Relaxed surfaces of Nb5N6 (P63/mcm)

Miller indices refer to the conventional cell with roughly a = 5.2 Å, c = 10.4 Å. A slab's termination, or an adsorbate's site, needn't be the most stable one. Unless it was free, the lattice is the bulk crystal's, which may come from another functional.

A (10-12) slab with H added as an adsorbate (1 H, 36 N and 30 Nb atoms), relaxed in r2SCAN with the first 44 atoms held:
67
Lattice="5.2103 0 0 0 13.7732 0 0 0 24.3431" pbc="T T F"
N 1.018 2.02 6.195
N 1.587 8.906 6.195
Nb 1.683 0.103 6.612
N 1.853 4.995 6.63
Nb 0.923 6.99 6.612
N 0.752 11.882 6.63
Nb 2.436 3.087 7.02
Nb 0.169 9.973 7.02
N 3.432 0.978 7.094
N 4.383 7.865 7.094
Nb 3.509 5.928 7.638
Nb 4.306 12.814 7.638
N 4.326 3.882 7.773
N 3.489 10.768 7.773
Nb 5.061 1.855 7.909
Nb 2.755 8.741 7.909
N 0.897 0.056 8.443
N 1.709 6.943 8.443
Nb 0.823 4.95 8.641
Nb 1.782 11.837 8.641
N 1.683 2.971 8.828
N 0.922 9.858 8.828
N 4.317 5.864 9.581
N 3.499 12.751 9.581
Nb 3.464 3.887 9.817
Nb 4.352 10.773 9.817
N 4.392 1.945 10.03
N 3.424 8.832 10.03
Nb 5.2 0.028 10.282
Nb 2.615 6.914 10.282
N 1.703 4.95 10.621
N 0.902 11.837 10.621
Nb 0.91 2.939 10.922
Nb 1.695 9.825 10.922
N 1.703 0.927 11.222
N 0.902 7.813 11.222
Nb 5.2 5.849 11.561
Nb 2.615 12.736 11.561
N 4.392 3.932 11.813
N 3.424 10.818 11.813
Nb 3.464 1.99 12.026
Nb 4.352 8.877 12.026
N 4.317 0.013 12.262
N 3.499 6.9 12.262
N 1.678 2.906 13.006
N 0.923 9.798 13.011
Nb 0.823 0.93 13.201
Nb 1.77 7.81 13.204
N 0.854 5.835 13.436
N 1.705 12.715 13.399
Nb 5.02 4 13.938
Nb 2.747 10.924 13.937
N 3.491 8.893 14.048
N 4.316 1.996 14.074
Nb 3.504 13.736 14.208
Nb 4.27 6.853 14.269
N 3.384 4.836 14.637
Nb 2.424 2.818 14.808
Nb 0.164 9.691 14.815
N 4.376 11.8 14.753
N 1.837 0.899 15.218
N 0.762 7.797 15.192
Nb 0.918 12.675 15.232
Nb 1.736 5.857 15.282
N 0.991 3.925 15.601
N 1.583 10.753 15.644
H 3.212 6.936 15.994

A (10-12) slab with H added as an adsorbate (1 H, 36 N and 30 Nb atoms), relaxed in r2SCAN with the first 44 atoms held:
67
Lattice="5.2103 0 0 0 13.7732 0 0 0 24.3431" pbc="T T F"
N 1.018 2.02 6.195
N 1.587 8.906 6.195
Nb 1.683 0.103 6.612
N 1.853 4.995 6.63
Nb 0.923 6.99 6.612
N 0.752 11.882 6.63
Nb 2.436 3.087 7.02
Nb 0.169 9.973 7.02
N 3.432 0.978 7.094
N 4.383 7.865 7.094
Nb 3.509 5.928 7.638
Nb 4.306 12.814 7.638
N 4.326 3.882 7.773
N 3.489 10.768 7.773
Nb 5.061 1.855 7.909
Nb 2.755 8.741 7.909
N 0.897 0.056 8.443
N 1.709 6.943 8.443
Nb 0.823 4.95 8.641
Nb 1.782 11.837 8.641
N 1.683 2.971 8.828
N 0.922 9.858 8.828
N 4.317 5.864 9.581
N 3.499 12.751 9.581
Nb 3.464 3.887 9.817
Nb 4.352 10.773 9.817
N 4.392 1.945 10.03
N 3.424 8.832 10.03
Nb 5.2 0.028 10.282
Nb 2.615 6.914 10.282
N 1.703 4.95 10.621
N 0.902 11.837 10.621
Nb 0.91 2.939 10.922
Nb 1.695 9.825 10.922
N 1.703 0.927 11.222
N 0.902 7.813 11.222
Nb 5.2 5.849 11.561
Nb 2.615 12.736 11.561
N 4.392 3.932 11.813
N 3.424 10.818 11.813
Nb 3.464 1.99 12.026
Nb 4.352 8.877 12.026
N 4.317 0.013 12.262
N 3.499 6.9 12.262
N 1.69 2.908 13.006
N 0.927 9.797 13.012
Nb 0.825 0.933 13.206
Nb 1.799 7.825 13.203
N 0.9 5.861 13.368
N 1.711 12.714 13.4
Nb 5.178 4.034 13.948
Nb 2.757 10.915 13.941
N 4.334 2 14.065
N 3.5 8.88 14.071
Nb 4.307 6.823 14.229
Nb 3.508 13.729 14.213
N 4.384 11.782 14.748
Nb 2.527 2.801 14.783
N 3.441 4.87 14.755
Nb 0.175 9.667 14.818
N 1.861 0.89 15.223
Nb 1.669 5.706 15.217
N 0.748 7.742 15.192
Nb 0.919 12.674 15.233
N 1.585 10.749 15.646
N 1.008 3.752 15.878
H 0.583 3.371 16.72

A (10-12) slab with S added as an adsorbate (36 N, 30 Nb and 1 S atoms), relaxed in r2SCAN with the first 44 atoms held:
67
Lattice="5.2103 0 0 0 13.7732 0 0 0 24.3431" pbc="T T F"
N 1.018 2.02 6.195
N 1.587 8.906 6.195
Nb 1.683 0.103 6.612
N 1.853 4.995 6.63
Nb 0.923 6.99 6.612
N 0.752 11.882 6.63
Nb 2.436 3.087 7.02
Nb 0.169 9.973 7.02
N 3.432 0.978 7.094
N 4.383 7.865 7.094
Nb 3.509 5.928 7.638
Nb 4.306 12.814 7.638
N 4.326 3.882 7.773
N 3.489 10.768 7.773
Nb 5.061 1.855 7.909
Nb 2.755 8.741 7.909
N 0.897 0.056 8.443
N 1.709 6.943 8.443
Nb 0.823 4.95 8.641
Nb 1.782 11.837 8.641
N 1.683 2.971 8.828
N 0.922 9.858 8.828
N 4.317 5.864 9.581
N 3.499 12.751 9.581
Nb 3.464 3.887 9.817
Nb 4.352 10.773 9.817
N 4.392 1.945 10.03
N 3.424 8.832 10.03
Nb 5.2 0.028 10.282
Nb 2.615 6.914 10.282
N 1.703 4.95 10.621
N 0.902 11.837 10.621
Nb 0.91 2.939 10.922
Nb 1.695 9.825 10.922
N 1.703 0.927 11.222
N 0.902 7.813 11.222
Nb 5.2 5.849 11.561
Nb 2.615 12.736 11.561
N 4.392 3.932 11.813
N 3.424 10.818 11.813
Nb 3.464 1.99 12.026
Nb 4.352 8.877 12.026
N 4.317 0.013 12.262
N 3.499 6.9 12.262
N 1.67 2.901 12.998
N 0.93 9.791 13.007
Nb 0.819 0.93 13.201
Nb 1.776 7.8 13.213
N 1.705 12.709 13.404
N 0.801 5.842 13.454
Nb 4.992 4.016 13.946
Nb 2.766 10.919 13.941
N 3.505 8.901 14.046
N 4.307 1.999 14.069
Nb 3.504 13.745 14.207
Nb 4.264 6.867 14.339
N 3.348 4.833 14.584
Nb 2.401 2.851 14.802
Nb 0.18 9.677 14.816
N 4.378 11.812 14.76
N 0.809 7.82 15.145
N 1.838 0.901 15.21
Nb 0.916 12.692 15.235
Nb 1.747 5.876 15.407
N 0.972 3.929 15.603
N 1.597 10.777 15.623
S 3.472 6.849 16.723

A (10-12) slab (36 N and 30 Nb atoms), relaxed in HSE06+D4 with the first 44 atoms held:
66
Lattice="5.2103 0 0 0 13.7732 0 0 0 24.3431" pbc="T T F"
N 1.018 2.02 6.195
N 1.587 8.906 6.195
Nb 1.683 0.103 6.612
N 1.853 4.995 6.63
Nb 0.923 6.99 6.612
N 0.752 11.882 6.63
Nb 2.436 3.087 7.02
Nb 0.169 9.973 7.02
N 3.432 0.978 7.094
N 4.383 7.865 7.094
Nb 3.509 5.928 7.638
Nb 4.306 12.814 7.638
N 4.326 3.882 7.773
N 3.489 10.768 7.773
Nb 5.061 1.855 7.909
Nb 2.755 8.741 7.909
N 0.897 0.056 8.443
N 1.709 6.943 8.443
Nb 0.823 4.95 8.641
Nb 1.782 11.837 8.641
N 1.683 2.971 8.828
N 0.922 9.858 8.828
N 4.317 5.864 9.581
N 3.499 12.751 9.581
Nb 3.464 3.887 9.817
Nb 4.352 10.773 9.817
N 4.392 1.945 10.03
N 3.424 8.832 10.03
Nb 5.2 0.028 10.282
Nb 2.615 6.914 10.282
N 1.703 4.95 10.621
N 0.902 11.837 10.621
Nb 0.91 2.939 10.922
Nb 1.695 9.825 10.922
N 1.703 0.927 11.222
N 0.902 7.813 11.222
Nb 5.2 5.849 11.561
Nb 2.615 12.736 11.561
N 4.392 3.932 11.813
N 3.424 10.818 11.813
Nb 3.464 1.99 12.026
Nb 4.352 8.877 12.026
N 4.317 0.013 12.262
N 3.499 6.9 12.262
N 1.676 2.89 12.982
N 0.929 9.777 12.982
Nb 0.808 0.929 13.167
Nb 1.797 7.816 13.167
N 0.913 5.822 13.354
N 1.692 12.708 13.354
Nb 5.08 4.034 13.884
Nb 2.735 10.92 13.884
N 4.311 1.994 14.042
N 3.504 8.88 14.042
Nb 4.327 6.824 14.154
Nb 3.488 13.711 14.154
N 3.45 4.893 14.672
N 4.366 11.78 14.672
Nb 2.425 2.745 14.772
Nb 0.18 9.632 14.772
N 1.829 0.868 15.142
Nb 1.694 5.731 15.15
N 0.776 7.754 15.142
Nb 0.911 12.618 15.15
N 1.071 3.845 15.61
N 1.535 10.732 15.61

A (10-12) slab with H added as an adsorbate (1 H, 36 N and 30 Nb atoms), relaxed in HSE06+D4 with the first 44 atoms held:
67
Lattice="5.2103 0 0 0 13.7732 0 0 0 24.3431" pbc="T T F"
N 1.018 2.02 6.195
N 1.587 8.906 6.195
Nb 1.683 0.103 6.612
N 1.853 4.995 6.63
Nb 0.923 6.99 6.612
N 0.752 11.882 6.63
Nb 2.436 3.087 7.02
Nb 0.169 9.973 7.02
N 3.432 0.978 7.094
N 4.383 7.865 7.094
Nb 3.509 5.928 7.638
Nb 4.306 12.814 7.638
N 4.326 3.882 7.773
N 3.489 10.768 7.773
Nb 5.061 1.855 7.909
Nb 2.755 8.741 7.909
N 0.897 0.056 8.443
N 1.709 6.943 8.443
Nb 0.823 4.95 8.641
Nb 1.782 11.837 8.641
N 1.683 2.971 8.828
N 0.922 9.858 8.828
N 4.317 5.864 9.581
N 3.499 12.751 9.581
Nb 3.464 3.887 9.817
Nb 4.352 10.773 9.817
N 4.392 1.945 10.03
N 3.424 8.832 10.03
Nb 5.2 0.028 10.282
Nb 2.615 6.914 10.282
N 1.703 4.95 10.621
N 0.902 11.837 10.621
Nb 0.91 2.939 10.922
Nb 1.695 9.825 10.922
N 1.703 0.927 11.222
N 0.902 7.813 11.222
Nb 5.2 5.849 11.561
Nb 2.615 12.736 11.561
N 4.392 3.932 11.813
N 3.424 10.818 11.813
Nb 3.464 1.99 12.026
Nb 4.352 8.877 12.026
N 4.317 0.013 12.262
N 3.499 6.9 12.262
N 1.669 2.895 12.97
N 0.925 9.782 12.979
Nb 0.809 0.935 13.166
Nb 1.779 7.81 13.17
N 0.86 5.83 13.394
N 1.69 12.72 13.352
Nb 5.003 4.005 13.895
Nb 2.718 10.939 13.89
N 4.302 2.003 14.044
N 3.498 8.889 14.019
Nb 4.276 6.839 14.222
Nb 3.483 13.732 14.157
N 3.38 4.821 14.574
N 4.359 11.797 14.67
Nb 2.397 2.795 14.754
Nb 0.168 9.657 14.763
N 1.816 0.899 15.144
N 0.77 7.781 15.124
Nb 0.904 12.636 15.148
Nb 1.734 5.838 15.214
N 1.001 3.919 15.536
N 1.531 10.737 15.604
H 3.201 6.909 15.92

A (10-12) slab with S added as an adsorbate (36 N, 30 Nb and 1 S atoms), relaxed in HSE06+D4 with the first 44 atoms held:
67
Lattice="5.2103 0 0 0 13.7732 0 0 0 24.3431" pbc="T T F"
N 1.018 2.02 6.195
N 1.587 8.906 6.195
Nb 1.683 0.103 6.612
N 1.853 4.995 6.63
Nb 0.923 6.99 6.612
N 0.752 11.882 6.63
Nb 2.436 3.087 7.02
Nb 0.169 9.973 7.02
N 3.432 0.978 7.094
N 4.383 7.865 7.094
Nb 3.509 5.928 7.638
Nb 4.306 12.814 7.638
N 4.326 3.882 7.773
N 3.489 10.768 7.773
Nb 5.061 1.855 7.909
Nb 2.755 8.741 7.909
N 0.897 0.056 8.443
N 1.709 6.943 8.443
Nb 0.823 4.95 8.641
Nb 1.782 11.837 8.641
N 1.683 2.971 8.828
N 0.922 9.858 8.828
N 4.317 5.864 9.581
N 3.499 12.751 9.581
Nb 3.464 3.887 9.817
Nb 4.352 10.773 9.817
N 4.392 1.945 10.03
N 3.424 8.832 10.03
Nb 5.2 0.028 10.282
Nb 2.615 6.914 10.282
N 1.703 4.95 10.621
N 0.902 11.837 10.621
Nb 0.91 2.939 10.922
Nb 1.695 9.825 10.922
N 1.703 0.927 11.222
N 0.902 7.813 11.222
Nb 5.2 5.849 11.561
Nb 2.615 12.736 11.561
N 4.392 3.932 11.813
N 3.424 10.818 11.813
Nb 3.464 1.99 12.026
Nb 4.352 8.877 12.026
N 4.317 0.013 12.262
N 3.499 6.9 12.262
N 1.663 2.889 12.962
N 0.934 9.776 12.974
Nb 0.808 0.933 13.166
Nb 1.782 7.802 13.176
N 0.808 5.836 13.412
N 1.69 12.71 13.36
Nb 4.972 4.016 13.9
Nb 2.751 10.931 13.893
N 4.298 1.999 14.042
N 3.51 8.902 14.015
Nb 3.486 13.74 14.158
Nb 4.266 6.858 14.282
N 3.344 4.817 14.518
Nb 2.377 2.834 14.749
N 4.364 11.81 14.686
Nb 0.186 9.641 14.767
N 1.819 0.896 15.136
N 0.809 7.807 15.083
Nb 0.902 12.662 15.155
Nb 1.745 5.859 15.326
N 0.983 3.92 15.535
N 1.556 10.768 15.57
S 3.459 6.836 16.632
